Relaxed crystal structures

RbTlBr3 (P4mm), relaxed in r2SCAN+rVV10:
{"group": "P4mm", "cell": {"a": 5.734, "c": 5.683}, "sites": [["Rb", "1a", 0, 0, 0], ["Tl", "1b", 0.5, 0.5, 0.462], ["Br", "1b", 0.5, 0.5, 0.9601], ["Br", "2c", 0.5, 0, 0.4539]]}

RbTlBr3 (P21/c), relaxed in r2SCAN+rVV10:
{"group": "P2_1/n", "cell": {"a": 7.554, "b": 8.431, "c": 11.306, "beta": 90.48}, "sites": [["Tl", "2a", 0, 0, 0], ["Tl", "2d", 0, 0, 0.5], ["Rb", "4e", 0.5399, 0.9065, 0.2547], ["Br", "4e", 0.1024, 0.0214, 0.2335], ["Br", "4e", 0.6923, 0.1672, 0.0484], ["Br", "4e", 0.1619, 0.2899, 0.9504]]}

RbTlBr3 (P21/c), relaxed in r2SCAN+rVV10:
{"group": "P2_1/n", "cell": {"a": 10.682, "b": 9.136, "c": 7.748, "beta": 95.77}, "sites": [["Rb", "4e", 0.2526, 0.3638, 0.9486], ["Tl", "4e", 0.0708, 0.4038, 0.4115], ["Br", "4e", 0.294, 0.5078, 0.3605], ["Br", "4e", 0.9538, 0.3068, 0.1171], ["Br", "4e", 0.0769, 0.1706, 0.627]]}

RbTlBr3 (P4/mmm), relaxed in r2SCAN+rVV10:
{"group": "P4/mmm", "cell": {"a": 4.101, "c": 20.304}, "sites": [["Br", "1a", 0, 0, 0], ["Tl", "2h", 0.5, 0.5, 0.0944], ["Br", "2g", 0, 0, 0.1898], ["Rb", "2h", 0.5, 0.5, 0.2887], ["Br", "2g", 0, 0, 0.3746], ["Br", "1b", 0, 0, 0.5]]}

RbTlBr3 (C2/m), relaxed in r2SCAN+rVV10:
{"group": "C2/m", "cell": {"a": 5.712, "b": 5.799, "c": 19.935, "beta": 97.95}, "sites": [["Tl", "4i", 0.3396, 0, 0.1949], ["Rb", "4i", 0.4504, 0, 0.3967], ["Br", "2a", 0, 0, 0], ["Br", "2c", 0, 0, 0.5], ["Br", "4i", 0.099, 0, 0.7052], ["Br", "4i", 0.1911, 0, 0.8917]]}

RbTlBr3 (C2/m), relaxed in r2SCAN:
{"group": "C2/m", "cell": {"a": 5.836, "b": 5.866, "c": 20.311, "beta": 96.16}, "sites": [["Tl", "4i", 0.37, 0, 0.1986], ["Rb", "4i", 0.4621, 0, 0.3979], ["Br", "2a", 0, 0, 0], ["Br", "2c", 0, 0, 0.5], ["Br", "4i", 0.0761, 0, 0.703], ["Br", "4i", 0.1458, 0, 0.8858]]}

RbTlBr3 (C2/m), relaxed in r2SCAN+rVV10:
{"group": "C2/m", "cell": {"a": 8.553, "b": 4.977, "c": 17.928, "beta": 97.3}, "sites": [["Tl", "4i", 0.9226, 0, 0.1891], ["Rb", "4i", 0.3056, 0, 0.3928], ["Br", "2a", 0, 0, 0], ["Br", "2c", 0, 0, 0.5], ["Br", "4i", 0.6119, 0, 0.2875], ["Br", "4i", 0.2398, 0, 0.1005]]}

RbTlBr3 (C2/m), relaxed in r2SCAN+rVV10:
{"group": "C2/m", "cell": {"a": 5.807, "b": 39.34, "c": 5.825, "beta": 91.76}, "sites": [["Tl", "4i", 0.2503, 0, 0.7496], ["Tl", "4g", 0, 0.1973, 0], ["Rb", "8j", 0.2533, 0.1006, 0.7479], ["Br", "8j", 0.2498, 0.0492, 0.2502], ["Br", "8j", 0.2396, 0.1484, 0.2425], ["Br", "8j", 0.2878, 0.2197, 0.7243]]}

RbTlBr3 (P21/m), relaxed in r2SCAN+rVV10:
{"group": "P2_1/m", "cell": {"a": 5.732, "b": 5.792, "c": 19.923, "beta": 97.9}, "sites": [["Tl", "2e", 0.5986, 0.25, 0.1947], ["Rb", "2e", 0.7044, 0.25, 0.3983], ["Tl", "2e", 0.7929, 0.25, 0.5994], ["Rb", "2e", 0.897, 0.25, 0.7988], ["Br", "2e", 0.2519, 0.25, 0.0003], ["Br", "2e", 0.2518, 0.25, 0.5001], ["Br", "2e", 0.35, 0.25, 0.7006], ["Br", "2e", 0.1564, 0.25, 0.2991], ["Br", "2e", 0.4355, 0.25, 0.8907], ["Br", "2e", 0.0691, 0.25, 0.1097]]}

RbTlBr3 (P-1), relaxed in r2SCAN+rVV10:
{"group": "P-1", "cell": {"a": 8.158, "b": 4.08, "c": 19.894, "alpha": 84.4, "beta": 95.56, "gamma": 89.22}, "sites": [["Tl", "2i", 0.9261, 0.6592, 0.2007], ["Tl", "2i", 0.977, 0.5357, 0.3994], ["Rb", "2i", 0.4245, 0.6486, 0.1942], ["Rb", "2i", 0.4763, 0.5495, 0.3991], ["Br", "2i", 0.2447, 0.0016, 0.5003], ["Br", "2i", 0.7031, 0.0984, 0.298], ["Br", "2i", 0.1987, 0.0966, 0.2998], ["Br", "2i", 0.6687, 0.1802, 0.1091], ["Br", "2i", 0.1451, 0.1945, 0.109], ["Br", "2i", 0.2432, 0.0077, 0.0016]]}

RbTlBr3 (C2), relaxed in r2SCAN+rVV10:
{"group": "C2", "cell": {"a": 39.667, "b": 4.077, "c": 8.143, "beta": 95.5}, "sites": [["Tl", "4c", 0.8494, 0.7481, 0.9284], ["Rb", "4c", 0.9489, 0.7588, 0.9756], ["Rb", "4c", 0.8494, 0.7559, 0.4294], ["Tl", "4c", 0.9506, 0.755, 0.4755], ["Br", "4c", 0.0001, 0.2582, 0.2556], ["Br", "4c", 0.8993, 0.2637, 0.7015], ["Br", "4c", 0.9001, 0.2535, 0.2061], ["Br", "4c", 0.8049, 0.2386, 0.6718], ["Br", "4c", 0.8052, 0.2679, 0.1525], ["Br", "4c", 0.7507, 0.502, 0.2422]]}
